Relaxed structures from a DFT study of C at the Σ9 (114)[1-10] symmetric tilt grain boundary in bcc Mo

They can include metastable forms and reference structures, such as a clean host or a free molecule. Learned potentials proposed many of the starting structures, and made any amorphous part.

A slab (CMo144), relaxed in r2SCAN with the first 20 atoms held:
145
Lattice="8.9117 0 0 0 9.4523 0 0 0 38.85" pbc="T T F"
Mo 3.34 0.533 18.124
Mo 7.796 0.533 18.124
Mo 1.112 5.259 18.124
Mo 5.568 5.259 18.124
Mo 3.34 3.082 18.81
Mo 7.796 3.082 18.81
Mo 1.112 7.808 18.81
Mo 5.568 7.808 18.81
Mo 1.112 3.729 20.151
Mo 5.568 3.729 20.151
Mo 3.34 8.455 20.151
Mo 7.796 8.455 20.151
Mo 1.112 1.107 20.379
Mo 5.568 1.107 20.379
Mo 3.34 5.833 20.379
Mo 7.796 5.833 20.379
Mo 3.34 3.213 21.536
Mo 7.796 3.213 21.536
Mo 1.112 7.939 21.536
Mo 5.568 7.939 21.536
Mo 1.025 0.996 6.48
Mo 5.653 0.997 6.48
Mo 3.338 5.537 6.506
Mo 7.795 5.677 6.481
C 3.338 3.438 6.559
Mo 1.229 3.504 7.061
Mo 5.447 3.505 7.059
Mo 7.794 8.213 7.137
Mo 3.338 8.285 7.153
Mo 3.338 1.534 7.682
Mo 7.793 1.514 7.739
Mo 1.101 6.196 7.752
Mo 5.575 6.196 7.752
Mo 1.116 8.872 8.444
Mo 5.562 8.871 8.444
Mo 7.794 4.15 8.466
Mo 3.339 4.194 8.644
Mo 1.118 2.077 9.273
Mo 5.559 2.078 9.273
Mo 3.338 6.829 9.255
Mo 7.794 6.812 9.266
Mo 1.091 4.683 10.005
Mo 5.584 4.683 10.006
Mo 3.338 9.412 10.015
Mo 7.793 9.406 9.995
Mo 7.794 2.565 10.741
Mo 1.108 7.297 10.744
Mo 5.57 7.297 10.743
Mo 3.338 2.549 10.761
Mo 1.107 0.452 11.468
Mo 5.57 0.451 11.468
Mo 3.339 5.198 11.505
Mo 7.795 5.185 11.485
Mo 1.109 3.089 12.247
Mo 5.569 3.089 12.248
Mo 3.338 7.822 12.24
Mo 7.795 7.812 12.245
Mo 3.339 0.998 12.963
Mo 7.794 0.993 12.953
Mo 1.109 5.718 12.959
Mo 5.569 5.718 12.959
Mo 3.339 3.628 13.729
Mo 7.795 3.628 13.727
Mo 1.112 8.356 13.722
Mo 5.566 8.356 13.722
Mo 1.11 1.516 14.445
Mo 5.568 1.516 14.445
Mo 3.34 6.248 14.46
Mo 7.795 6.246 14.457
Mo 1.112 4.14 15.206
Mo 5.568 4.141 15.206
Mo 3.34 8.866 15.204
Mo 7.796 8.866 15.203
Mo 3.34 2.018 15.93
Mo 7.796 2.017 15.927
Mo 1.112 6.745 15.924
Mo 5.569 6.745 15.924
Mo 3.341 4.676 16.701
Mo 7.797 4.675 16.703
Mo 1.112 9.4 16.704
Mo 5.569 9.4 16.704
Mo 1.114 2.555 17.423
Mo 5.569 2.555 17.423
Mo 3.341 7.281 17.431
Mo 7.797 7.282 17.429
Mo 3.34 0.647 22.166
Mo 7.796 0.647 22.167
Mo 1.112 5.373 22.167
Mo 5.568 5.373 22.167
Mo 1.113 2.684 22.931
Mo 5.569 2.684 22.931
Mo 3.341 7.41 22.932
Mo 7.797 7.41 22.932
Mo 1.113 0.084 23.63
Mo 5.568 0.084 23.63
Mo 3.341 4.81 23.63
Mo 7.796 4.81 23.63
Mo 3.339 2.155 24.424
Mo 7.795 2.155 24.424
Mo 1.111 6.881 24.424
Mo 5.567 6.881 24.423
Mo 1.111 4.278 25.135
Mo 5.567 4.278 25.135
Mo 3.339 9.005 25.135
Mo 7.795 9.005 25.135
Mo 1.111 1.647 25.885
Mo 5.567 1.647 25.885
Mo 3.339 6.373 25.885
Mo 7.795 6.373 25.885
Mo 3.339 3.757 26.597
Mo 7.795 3.757 26.597
Mo 1.111 8.483 26.597
Mo 5.567 8.483 26.596
Mo 3.339 1.114 27.388
Mo 7.795 1.114 27.388
Mo 1.111 5.84 27.388
Mo 5.567 5.84 27.388
Mo 1.111 3.23 28.105
Mo 5.566 3.23 28.105
Mo 3.338 7.956 28.105
Mo 7.794 7.956 28.105
Mo 1.109 0.618 28.848
Mo 5.565 0.618 28.848
Mo 3.337 5.344 28.848
Mo 7.793 5.344 28.848
Mo 3.339 2.736 29.562
Mo 7.795 2.736 29.562
Mo 1.111 7.462 29.562
Mo 5.567 7.462 29.562
Mo 3.339 0.07 30.402
Mo 7.794 0.07 30.402
Mo 1.111 4.796 30.402
Mo 5.567 4.796 30.402
Mo 1.111 2.156 31.094
Mo 5.566 2.156 31.094
Mo 3.338 6.882 31.094
Mo 7.794 6.882 31.094
Mo 3.337 4.173 31.713
Mo 7.793 4.173 31.713
Mo 1.109 8.899 31.713
Mo 5.565 8.899 31.713
Mo 3.338 1.714 32.356
Mo 7.794 1.714 32.356
Mo 1.111 6.44 32.356
Mo 5.566 6.44 32.356

A slab (CMo144), relaxed in r2SCAN with the first 20 atoms held:
145
Lattice="8.9117 0 0 0 9.4523 0 0 0 38.85" pbc="T T F"
Mo 3.34 0.533 18.124
Mo 7.796 0.533 18.124
Mo 1.112 5.259 18.124
Mo 5.568 5.259 18.124
Mo 3.34 3.082 18.81
Mo 7.796 3.082 18.81
Mo 1.112 7.808 18.81
Mo 5.568 7.808 18.81
Mo 1.112 3.729 20.151
Mo 5.568 3.729 20.151
Mo 3.34 8.455 20.151
Mo 7.796 8.455 20.151
Mo 1.112 1.107 20.379
Mo 5.568 1.107 20.379
Mo 3.34 5.833 20.379
Mo 7.796 5.833 20.379
Mo 3.34 3.213 21.536
Mo 7.796 3.213 21.536
Mo 1.112 7.939 21.536
Mo 5.568 7.939 21.536
C 3.338 0.497 5.963
Mo 1.334 0.963 6.407
Mo 5.342 0.962 6.408
Mo 3.341 5.75 6.485
Mo 7.795 5.804 6.504
Mo 1.097 3.474 7.144
Mo 5.578 3.472 7.144
Mo 3.338 8.244 7.092
Mo 7.793 8.312 7.118
Mo 7.794 1.485 7.739
Mo 1.112 6.223 7.754
Mo 5.563 6.222 7.754
Mo 3.336 1.57 7.859
Mo 7.795 4.138 8.432
Mo 3.339 4.181 8.474
Mo 1.115 8.848 8.455
Mo 5.561 8.849 8.456
Mo 1.082 2.074 9.265
Mo 5.594 2.074 9.265
Mo 3.339 6.778 9.314
Mo 7.794 6.804 9.283
Mo 1.099 4.68 9.999
Mo 5.577 4.679 9.999
Mo 3.337 9.39 10.005
Mo 7.793 9.405 10.003
Mo 3.338 2.57 10.767
Mo 7.795 2.565 10.75
Mo 1.11 7.285 10.75
Mo 5.566 7.284 10.751
Mo 1.106 0.447 11.47
Mo 5.572 0.447 11.471
Mo 3.338 5.178 11.477
Mo 7.794 5.177 11.466
Mo 1.112 3.082 12.239
Mo 5.566 3.082 12.239
Mo 7.795 7.812 12.244
Mo 3.339 7.81 12.258
Mo 3.339 0.984 12.961
Mo 7.795 0.988 12.958
Mo 1.11 5.713 12.96
Mo 5.567 5.713 12.961
Mo 3.339 3.625 13.734
Mo 7.795 3.623 13.728
Mo 1.11 8.351 13.722
Mo 5.568 8.351 13.723
Mo 1.113 1.513 14.447
Mo 5.566 1.512 14.447
Mo 3.339 6.238 14.447
Mo 7.795 6.239 14.446
Mo 1.111 4.136 15.202
Mo 5.57 4.136 15.202
Mo 3.34 8.864 15.209
Mo 7.796 8.865 15.204
Mo 3.34 2.018 15.925
Mo 7.796 2.018 15.925
Mo 1.111 6.742 15.927
Mo 5.57 6.742 15.928
Mo 3.341 4.675 16.708
Mo 7.797 4.674 16.705
Mo 1.113 9.401 16.701
Mo 5.569 9.401 16.701
Mo 1.113 2.555 17.425
Mo 5.569 2.555 17.424
Mo 3.341 7.282 17.423
Mo 7.797 7.281 17.422
Mo 3.341 0.646 22.168
Mo 7.796 0.646 22.167
Mo 1.112 5.372 22.167
Mo 5.568 5.373 22.167
Mo 1.113 2.682 22.932
Mo 5.569 2.682 22.932
Mo 3.341 7.409 22.931
Mo 7.797 7.409 22.931
Mo 1.113 0.082 23.63
Mo 5.569 0.082 23.63
Mo 3.341 4.808 23.63
Mo 7.797 4.808 23.63
Mo 3.34 2.152 24.424
Mo 7.796 2.152 24.424
Mo 1.112 6.878 24.424
Mo 5.568 6.878 24.424
Mo 1.112 4.275 25.135
Mo 5.568 4.275 25.135
Mo 3.34 9.001 25.135
Mo 7.796 9.001 25.135
Mo 1.112 1.643 25.885
Mo 5.568 1.643 25.885
Mo 3.34 6.369 25.885
Mo 7.796 6.369 25.885
Mo 3.34 3.753 26.597
Mo 7.796 3.752 26.597
Mo 1.113 8.479 26.597
Mo 5.568 8.479 26.597
Mo 3.34 1.109 27.388
Mo 7.796 1.109 27.388
Mo 1.112 5.836 27.388
Mo 5.568 5.836 27.388
Mo 1.112 3.225 28.105
Mo 5.568 3.225 28.105
Mo 3.34 7.951 28.105
Mo 7.796 7.951 28.105
Mo 1.111 0.612 28.848
Mo 5.567 0.612 28.848
Mo 3.339 5.338 28.848
Mo 7.795 5.338 28.848
Mo 3.34 2.73 29.562
Mo 7.796 2.73 29.562
Mo 1.112 7.456 29.562
Mo 5.568 7.456 29.562
Mo 3.34 0.064 30.402
Mo 7.796 0.064 30.402
Mo 1.112 4.79 30.402
Mo 5.568 4.79 30.402
Mo 1.112 2.149 31.094
Mo 5.568 2.149 31.094
Mo 3.34 6.875 31.094
Mo 7.796 6.875 31.094
Mo 3.339 4.167 31.713
Mo 7.795 4.167 31.713
Mo 1.111 8.893 31.713
Mo 5.567 8.893 31.713
Mo 3.34 1.708 32.357
Mo 7.796 1.708 32.357
Mo 1.112 6.434 32.357
Mo 5.568 6.434 32.357

A slab (CMo144), relaxed in r2SCAN with the first 20 atoms held:
145
Lattice="8.9117 0 0 0 9.4523 0 0 0 38.85" pbc="T T F"
Mo 3.34 0.533 18.124
Mo 7.796 0.533 18.124
Mo 1.112 5.259 18.124
Mo 5.568 5.259 18.124
Mo 3.34 3.082 18.81
Mo 7.796 3.082 18.81
Mo 1.112 7.808 18.81
Mo 5.568 7.808 18.81
Mo 1.112 3.729 20.151
Mo 5.568 3.729 20.151
Mo 3.34 8.455 20.151
Mo 7.796 8.455 20.151
Mo 1.112 1.107 20.379
Mo 5.568 1.107 20.379
Mo 3.34 5.833 20.379
Mo 7.796 5.833 20.379
Mo 3.34 3.213 21.536
Mo 7.796 3.213 21.536
Mo 1.112 7.939 21.536
Mo 5.568 7.939 21.536
Mo 1.111 1.049 6.497
Mo 5.567 1.049 6.497
Mo 3.34 5.775 6.497
Mo 7.796 5.775 6.497
Mo 1.11 3.508 7.136
Mo 5.566 3.508 7.136
Mo 3.338 8.234 7.136
Mo 7.794 8.234 7.136
Mo 3.338 1.495 7.759
Mo 7.794 1.495 7.759
Mo 1.11 6.221 7.759
Mo 5.566 6.221 7.759
Mo 3.34 4.135 8.454
Mo 7.795 4.135 8.454
Mo 1.111 8.862 8.454
Mo 5.567 8.862 8.454
Mo 1.111 2.074 9.287
Mo 5.567 2.074 9.287
Mo 3.339 6.801 9.287
Mo 7.795 6.801 9.287
Mo 1.11 4.682 10.006
Mo 5.566 4.682 10.006
Mo 3.338 9.408 10.005
Mo 7.794 9.408 10.005
Mo 3.339 2.569 10.75
Mo 7.795 2.569 10.75
Mo 1.111 7.295 10.75
Mo 5.567 7.295 10.75
Mo 1.111 0.455 11.474
Mo 5.567 0.454 11.474
Mo 3.339 5.181 11.473
Mo 7.795 5.18 11.473
Mo 1.112 3.088 12.248
Mo 5.567 3.088 12.248
Mo 3.34 7.814 12.248
Mo 7.795 7.814 12.248
Mo 3.339 0.989 12.961
Mo 7.795 0.989 12.961
Mo 1.111 5.716 12.961
Mo 5.567 5.716 12.961
Mo 3.34 3.627 13.724
Mo 7.795 3.627 13.724
Mo 1.112 8.354 13.724
Mo 5.567 8.354 13.724
Mo 1.112 1.516 14.448
Mo 5.568 1.516 14.448
Mo 3.34 6.242 14.447
Mo 7.796 6.242 14.447
Mo 1.112 4.14 15.204
Mo 5.568 4.14 15.204
Mo 3.34 8.867 15.204
Mo 7.796 8.866 15.204
Mo 3.341 2.019 15.926
Mo 7.797 2.019 15.926
Mo 1.113 6.745 15.926
Mo 5.569 6.745 15.926
Mo 3.341 4.676 16.703
Mo 7.797 4.676 16.703
Mo 1.113 9.402 16.703
Mo 5.569 9.402 16.703
Mo 1.113 2.556 17.425
Mo 5.569 2.556 17.425
Mo 3.341 7.282 17.423
Mo 7.797 7.282 17.423
Mo 3.34 0.649 22.165
Mo 7.796 0.647 22.168
Mo 1.11 5.373 22.165
Mo 5.57 5.373 22.165
Mo 1.113 2.685 22.937
Mo 5.569 2.685 22.937
Mo 3.341 7.41 22.929
Mo 7.797 7.408 22.931
Mo 1.113 0.084 23.628
Mo 5.568 0.085 23.628
Mo 3.34 4.812 23.634
Mo 7.797 4.81 23.632
Mo 3.339 2.157 24.416
Mo 7.795 2.157 24.417
Mo 1.109 6.881 24.426
Mo 5.569 6.881 24.426
Mo 1.11 4.279 25.138
Mo 5.568 4.279 25.139
Mo 3.339 9.004 25.126
Mo 7.795 9.006 25.137
Mo 1.11 1.645 25.89
Mo 5.568 1.646 25.89
Mo 3.339 6.376 25.88
Mo 7.794 6.377 25.892
Mo 3.339 3.762 26.598
Mo 7.794 3.756 26.611
Mo 1.111 8.484 26.594
Mo 5.567 8.484 26.593
Mo 3.338 1.122 27.361
Mo 7.794 1.12 27.376
Mo 1.111 5.837 27.393
Mo 5.566 5.838 27.394
Mo 1.103 3.237 28.112
Mo 5.574 3.236 28.113
Mo 7.794 7.947 28.112
Mo 3.338 7.956 28.086
Mo 1.079 0.633 28.867
Mo 5.595 0.632 28.866
Mo 7.793 5.339 28.863
Mo 3.338 5.355 28.851
Mo 3.337 2.746 29.525
Mo 7.793 2.747 29.595
Mo 1.124 7.465 29.556
Mo 5.552 7.465 29.555
Mo 3.337 0.103 30.282
Mo 7.793 0.104 30.369
Mo 1.127 4.791 30.41
Mo 5.549 4.79 30.411
Mo 3.338 6.914 31.144
Mo 7.793 6.857 31.11
Mo 1.177 2.11 31.163
Mo 5.497 2.111 31.162
C 3.337 2.103 31.714
Mo 7.793 4.123 31.704
Mo 3.338 4.206 31.681
Mo 1.05 8.865 31.786
Mo 5.625 8.867 31.787
Mo 7.793 1.621 32.362
Mo 1.094 6.453 32.382
Mo 5.582 6.454 32.381
Mo 3.338 0.304 32.671

A slab (CMo144), relaxed in r2SCAN with the first 20 atoms held:
145
Lattice="8.9117 0 0 0 9.4523 0 0 0 38.85" pbc="T T F"
Mo 3.34 0.533 18.124
Mo 7.796 0.533 18.124
Mo 1.112 5.259 18.124
Mo 5.568 5.259 18.124
Mo 3.34 3.082 18.81
Mo 7.796 3.082 18.81
Mo 1.112 7.808 18.81
Mo 5.568 7.808 18.81
Mo 1.112 3.729 20.151
Mo 5.568 3.729 20.151
Mo 3.34 8.455 20.151
Mo 7.796 8.455 20.151
Mo 1.112 1.107 20.379
Mo 5.568 1.107 20.379
Mo 3.34 5.833 20.379
Mo 7.796 5.833 20.379
Mo 3.34 3.213 21.536
Mo 7.796 3.213 21.536
Mo 1.112 7.939 21.536
Mo 5.568 7.939 21.536
Mo 1.112 1.05 6.497
Mo 5.568 1.05 6.497
Mo 3.34 5.776 6.497
Mo 7.796 5.776 6.497
Mo 1.11 3.508 7.136
Mo 5.566 3.508 7.136
Mo 3.338 8.234 7.136
Mo 7.794 8.234 7.136
Mo 3.338 1.495 7.759
Mo 7.794 1.495 7.759
Mo 1.11 6.222 7.759
Mo 5.566 6.222 7.759
Mo 3.34 4.136 8.454
Mo 7.795 4.136 8.454
Mo 1.111 8.862 8.454
Mo 5.567 8.862 8.454
Mo 1.111 2.075 9.287
Mo 5.567 2.075 9.287
Mo 3.339 6.801 9.287
Mo 7.795 6.801 9.287
Mo 1.11 4.682 10.005
Mo 5.566 4.682 10.005
Mo 3.338 9.409 10.005
Mo 7.794 9.409 10.005
Mo 3.339 2.569 10.75
Mo 7.795 2.569 10.75
Mo 1.111 7.296 10.75
Mo 5.567 7.296 10.75
Mo 1.111 0.455 11.473
Mo 5.567 0.455 11.474
Mo 3.339 5.181 11.473
Mo 7.795 5.181 11.473
Mo 1.112 3.089 12.248
Mo 5.567 3.089 12.248
Mo 3.34 7.815 12.248
Mo 7.795 7.815 12.248
Mo 3.339 0.99 12.961
Mo 7.795 0.99 12.961
Mo 1.111 5.716 12.961
Mo 5.567 5.716 12.961
Mo 3.34 3.628 13.724
Mo 7.795 3.628 13.724
Mo 1.112 8.354 13.724
Mo 5.567 8.354 13.724
Mo 1.112 1.516 14.447
Mo 5.568 1.516 14.448
Mo 3.34 6.242 14.447
Mo 7.795 6.242 14.447
Mo 1.112 4.141 15.204
Mo 5.568 4.141 15.204
Mo 3.34 8.867 15.204
Mo 7.796 8.867 15.204
Mo 3.341 2.019 15.926
Mo 7.797 2.019 15.926
Mo 1.113 6.745 15.926
Mo 5.569 6.745 15.926
Mo 3.341 4.676 16.703
Mo 7.797 4.676 16.703
Mo 1.113 9.402 16.703
Mo 5.569 9.402 16.703
Mo 1.113 2.556 17.424
Mo 5.569 2.556 17.425
Mo 3.341 7.282 17.424
Mo 7.798 7.282 17.424
Mo 3.341 0.645 22.167
Mo 7.796 0.648 22.163
Mo 1.113 5.374 22.164
Mo 5.567 5.375 22.165
Mo 1.114 2.682 22.93
Mo 5.568 2.682 22.934
Mo 3.341 7.411 22.934
Mo 7.795 7.411 22.929
Mo 1.112 0.082 23.631
Mo 5.568 0.08 23.635
Mo 3.341 4.809 23.627
Mo 7.795 4.811 23.628
Mo 3.34 2.148 24.428
Mo 7.794 2.153 24.419
Mo 1.112 6.88 24.419
Mo 5.564 6.881 24.426
Mo 1.111 4.277 25.128
Mo 5.565 4.275 25.127
Mo 3.34 9.001 25.141
Mo 7.794 9.001 25.128
Mo 1.113 1.644 25.876
Mo 5.567 1.64 25.895
Mo 3.339 6.377 25.891
Mo 7.789 6.375 25.877
Mo 3.339 3.752 26.591
Mo 7.79 3.757 26.588
Mo 1.113 8.485 26.595
Mo 5.563 8.483 26.618
Mo 3.346 1.102 27.416
Mo 7.793 1.121 27.368
Mo 1.103 5.836 27.377
Mo 5.559 5.843 27.392
Mo 1.11 3.225 28.093
Mo 5.559 3.231 28.103
Mo 3.34 7.949 28.121
Mo 7.785 7.955 28.087
Mo 1.141 0.618 28.827
Mo 3.323 5.333 28.84
Mo 7.771 5.352 28.831
Mo 5.578 0.618 28.894
Mo 7.793 2.74 29.542
Mo 1.085 7.46 29.544
Mo 3.346 2.732 29.561
Mo 5.551 7.479 29.622
Mo 7.874 0.108 30.297
Mo 1.064 4.758 30.365
Mo 5.547 4.805 30.386
Mo 3.385 0.042 30.522
Mo 1.137 2.164 31.089
Mo 5.584 2.214 31.096
Mo 3.123 6.745 31.074
Mo 7.783 6.897 31.087
Mo 3.333 4.144 31.733
Mo 7.769 4.221 31.716
C 4.507 8.065 31.712
Mo 1.021 8.906 31.709
Mo 6.065 9.227 31.959
Mo 5.597 6.426 32.328
Mo 3.346 1.735 32.371
Mo 7.884 1.842 32.405
Mo 0.975 6.386 32.374
